Relaxed structures from a DFT study of these cases:
- the sublimation Zn2(C6H14NO)2(Et)2(s) → Zn2(C6H14NO)2(Et)2(g) (C6H14NO has SMILES CC([O-])CCN(C)C); molecular crystal, 2 formula units per primitive cell
- the sublimation 1/2 Zn2(C6H14NO)2(Et)2(s) → ZnC8H19NO(g) (C6H14NO has SMILES CC([O-])CCN(C)C); molecular crystal, 2 formula units per primitive cell
- gaseous Zn2(C6H14NO)2(Et)2 in the saturated vapor over solid Zn2(C6H14NO)2(Et)2 (C6H14NO has SMILES CC([O-])CCN(C)C); molecular crystal, 2 formula units per primitive cell
- gaseous ZnC8H19NO in the saturated vapor over solid Zn2(C6H14NO)2(Et)2 (C6H14NO has SMILES CC([O-])CCN(C)C); molecular crystal, 2 formula units per primitive cell
- gaseous Zn2(C6H14NO)2(Et)2 (C6H14NO has SMILES CC([O-])CCN(C)C); 2 formula units per primitive cell
- gaseous ZnC8H19NO, the monomer of Zn2(C6H14NO)2(Et)2 (C6H14NO has SMILES CC([O-])CCN(C)C); 2 formula units per primitive cell

They can include metastable forms, forms that only their symmetry keeps from distorting, and reference structures, such as a clean host or a free molecule. Many lattices were held, and may come from another functional.

The crystal (ZnC8H19NO), relaxed in rev-vdW-DF2 with the lattice free:
{"group": "P-1", "cell": {"a": 9.907, "b": 10.205, "c": 11.638, "alpha": 72.93, "beta": 89.92, "gamma": 63.14}, "sites": [["C", "2i", 0.0617, 0.2741, 0.3162], ["C", "2i", 0.0873, 0.699, 0.2934], ["C", "2i", 0.1385, 0.8192, 0.4247], ["C", "2i", 0.1528, 0.313, 0.2184], ["C", "2i", 0.1586, 0.8239, 0.9345], ["C", "2i", 0.2082, 0.2326, 0.9094], ["C", "2i", 0.2473, 0.3568, 0.5515], ["C", "2i", 0.2482, 0.8382, 0.5024], ["C", "2i", 0.2503, 0.6462, 0.9715], ["C", "2i", 0.2533, 0.1695, 0.1825], ["C", "2i", 0.2952, 0.7589, 0.2668], ["C", "2i", 0.3369, 0.1791, 0.6064], ["C", "2i", 0.3453, 0.6971, 0.6147], ["C", "2i", 0.3624, 0.188, 0.0939], ["C", "2i", 0.4113, 0.3008, 0.897], ["C", "2i", 0.4356, 0.7374, 0.6916], ["H", "2i", 0.007, 0.8146, 0.2278], ["H", "2i", 0.0112, 0.767, 0.7175], ["H", "2i", 0.0133, 0.6213, 0.6606], ["H", "2i", 0.023, 0.6597, 0.3598], ["H", "2i", 0.0585, 0.9347, 0.3578], ["H", "2i", 0.068, 0.7788, 0.4834], ["H", "2i", 0.0707, 0.8619, 0.9931], ["H", "2i", 0.0976, 0.8759, 0.8402], ["H", "2i", 0.11, 0.2358, 0.9548], ["H", "2i", 0.1369, 0.616, 0.2433], ["H", "2i", 0.138, 0.183, 0.3997], ["H", "2i", 0.1566, 0.3895, 0.4777], ["H", "2i", 0.1643, 0.3075, 0.8142], ["H", "2i", 0.1767, 0.9373, 0.5336], ["H", "2i", 0.1785, 0.1315, 0.147], ["H", "2i", 0.1857, 0.4053, 0.6209], ["H", "2i", 0.2187, 0.8758, 0.201], ["H", "2i", 0.2301, 0.3469, 0.2572], ["H", "2i", 0.2313, 0.8797, 0.939], ["H", "2i", 0.2629, 0.1253, 0.6404], ["H", "2i", 0.2655, 0.6668, 0.6704], ["H", "2i", 0.2854, 0.1115, 0.9124], ["H", "2i", 0.314, 0.5986, 0.0648], ["H", "2i", 0.3253, 0.8724, 0.4473], ["H", "2i", 0.3255, 0.0735, 0.2658], ["H", "2i", 0.3392, 0.6147, 0.9126], ["H", "2i", 0.3434, 0.6751, 0.2175], ["H", "2i", 0.3593, 0.8321, 0.7251], ["H", "2i", 0.3606, 0.3805, 0.8034], ["H", "2i", 0.3907, 0.7616, 0.3119], ["H", "2i", 0.3975, 0.125, 0.5395], ["H", "2i", 0.4247, 0.1411, 0.6843], ["H", "2i", 0.429, 0.2346, 0.128], ["H", "2i", 0.4462, 0.0713, 0.0907], ["H", "2i", 0.4738, 0.3442, 0.9401], ["H", "2i", 0.4886, 0.2255, 0.3626], ["H", "2i", 0.4926, 0.3658, 0.2295], ["H", "2i", 0.4939, 0.1845, 0.8932], ["N", "2i", 0.2099, 0.7079, 0.3571], ["N", "2i", 0.2903, 0.2916, 0.9674], ["O", "2i", 0.0523, 0.4414, 0.1174], ["O", "2i", 0.446, 0.5651, 0.5837], ["Zn", "2i", 0.1356, 0.5295, 0.9719], ["Zn", "2i", 0.3629, 0.472, 0.4888]]}

A free molecule (16 C, 38 H, 2 N, 2 O and 2 Zn atoms), relaxed in rev-vdW-DF2:
60
pbc="F F F"
H -3.416 0.34 1.684
H -3.059 1.803 0.724
H -3.356 1.937 2.483
H 3.416 -0.34 -1.684
H 3.059 -1.803 -0.724
H 3.356 -1.937 -2.483
H 2.035 -3.729 2.895
H 1.619 -3.512 1.187
H 0.42 -3.154 2.442
H -2.035 3.729 -2.895
H -1.619 3.512 -1.187
H -0.42 3.154 -2.442
H -0.797 2.961 1.014
H -1.158 3.095 2.737
H 0.797 -2.961 -1.014
H 1.158 -3.095 -2.737
H -1.277 0.624 2.94
H 1.277 -0.624 -2.94
H 2.06 3.586 0.321
H 0.76 2.54 -0.352
H 2.452 2.07 -0.573
H 3.46 2.704 2.173
H 3.747 1.213 1.213
H 3.062 1.089 2.856
H -2.06 -3.586 -0.321
H -0.76 -2.54 0.352
H -2.452 -2.07 0.573
H -3.46 -2.704 -2.173
H -3.747 -1.213 -1.213
H -3.062 -1.089 -2.856
H 1.182 3.398 2.604
H 0.907 1.781 3.3
H -1.182 -3.398 -2.604
H -0.907 -1.781 -3.3
H 3.061 -1.583 2.031
H 1.869 -1.236 3.276
H -3.061 1.583 -2.031
H -1.869 1.236 -3.276
O -0.87 0.231 0.964
O 0.87 -0.231 -0.964
C -2.899 1.312 1.699
C 2.899 -1.312 -1.699
C 1.491 -3.072 2.191
C -1.491 3.072 -2.191
C -0.667 2.451 1.985
C 0.667 -2.451 -1.985
C -1.406 1.105 1.943
C 1.406 -1.105 -1.943
C 1.746 2.539 0.126
C 3.072 1.692 1.937
C -1.746 -2.539 -0.126
C -3.072 -1.692 -1.937
C 0.809 2.375 2.374
C -0.809 -2.375 -2.374
C 1.977 -1.616 2.243
C -1.977 1.616 -2.243
N 1.716 1.761 1.373
N -1.716 -1.761 -1.373
Zn 1.058 -0.356 1.027
Zn -1.058 0.356 -1.027

A free molecule (16 C, 38 H, 2 N, 2 O and 2 Zn atoms), relaxed in rev-vdW-DF2:
60
pbc="F F F"
H -3.421 0.273 1.525
H -3.02 1.769 0.636
H -3.345 1.831 2.395
H 3.107 -1.772 -0.893
H 3.389 -1.895 -2.655
H 3.427 -0.3 -1.853
H 1.714 -2.68 4.083
H 0.194 -2.006 3.461
H 1.491 -0.925 3.984
H -2.056 3.731 -2.884
H -1.664 3.443 -1.18
H -0.442 3.152 -2.43
H -0.743 2.869 1.012
H -1.126 2.935 2.735
H 0.861 -2.968 -1.157
H 1.213 -3.097 -2.883
H -1.299 0.463 2.829
H 1.28 -0.621 -3.087
H 2.13 3.475 0.4
H 0.83 2.482 -0.351
H 2.519 2.001 -0.563
H 3.051 0.837 2.821
H 3.488 2.477 2.226
H 3.766 1.03 1.197
H -2.002 -3.658 -0.472
H -0.712 -2.607 0.216
H -2.408 -2.157 0.441
H -3.033 -1.144 -2.975
H -3.41 -2.774 -2.314
H -3.715 -1.3 -1.334
H 1.22 3.194 2.649
H 0.902 1.553 3.267
H -1.121 -3.44 -2.743
H -0.876 -1.815 -3.433
H 1.68 -2.854 1.561
H 2.951 -1.749 2.057
H -3.071 1.535 -2.126
H -1.857 1.256 -3.369
O -0.864 0.144 0.846
O 0.889 -0.239 -1.105
C -2.886 1.233 1.591
C 2.928 -1.281 -1.865
C 1.289 -1.874 3.457
C -1.516 3.049 -2.201
C -0.638 2.314 1.961
C 0.716 -2.462 -2.128
C -1.401 0.987 1.851
C 1.429 -1.102 -2.092
C 1.806 2.444 0.145
C 3.087 1.484 1.933
C -1.698 -2.611 -0.263
C -3.035 -1.76 -2.065
C 0.83 2.19 2.368
C -0.763 -2.412 -2.51
C 1.852 -1.866 2.026
C -1.984 1.591 -2.323
N 1.741 1.606 1.352
N -1.676 -1.818 -1.502
Zn 1.06 -0.47 0.873
Zn -1.056 0.309 -1.139

A free molecule (8 C, 19 H, 1 N, 1 O and 1 Zn atoms), relaxed in rev-vdW-DF2:
30
pbc="F F F"
H -1.931 3.802 2.692
H -1.298 3.945 1.04
H -0.189 3.653 2.386
H 3.583 1.251 -1.889
H 2.325 0.751 -3.046
H 3.61 -0.405 -2.569
H -2.358 1.654 1.426
H -1.252 1.365 2.763
H 0.503 -0.878 -2.28
H 1.822 -2.002 -1.933
H 2.746 -0.435 -0.241
H -2.21 -2.041 -1.021
H -1.501 -0.537 -1.695
H -2.651 -0.44 -0.338
H -1.552 -2.74 1.288
H -2.033 -1.102 1.846
H -0.388 -1.711 2.185
H 0.033 -2.887 -0.661
H 1.106 -2.066 0.497
O 1.354 1.07 -0.581
Zn -0.07 1.055 0.566
C -1.183 3.397 1.988
C 2.956 0.407 -2.211
C -1.34 1.882 1.791
C 1.182 -1.223 -1.48
C 2.075 -0.049 -1.048
C -1.83 -1.029 -0.771
C -1.201 -1.699 1.446
C 0.412 -1.89 -0.343
N -0.722 -1.101 0.193

A free molecule (8 C, 19 H, 1 N, 1 O and 1 Zn atoms), relaxed in rev-vdW-DF2:
30
pbc="F F F"
H 2.819 -0.545 -2.012
H 2.821 1.189 -2.365
H 2.98 0.013 -3.683
H -3.276 2.904 0.679
H -1.933 3.007 1.843
H -3.396 2.055 2.25
H 0.615 -0.797 -3.274
H 0.631 0.918 -3.659
H -0.447 0.96 2.217
H -1.92 0.104 2.686
H -2.879 0.449 0.427
H 1.911 -1.091 1.883
H 1.467 0.582 1.41
H 2.448 -0.417 0.309
H 0.924 -2.997 0.575
H 1.49 -2.191 -0.926
H -0.235 -2.608 -0.737
H -0.415 -1.654 2.188
H -1.542 -1.555 0.813
O -1.285 1.564 -0.304
Zn -0.107 0.563 -1.282
C 2.461 0.214 -2.728
C -2.711 2.342 1.436
C 0.934 0.189 -2.89
C -1.26 0.322 1.827
C -2.061 1.12 0.787
C 1.623 -0.437 1.034
C 0.662 -2.255 -0.208
C -0.726 -1.018 1.33
N 0.405 -0.931 0.375
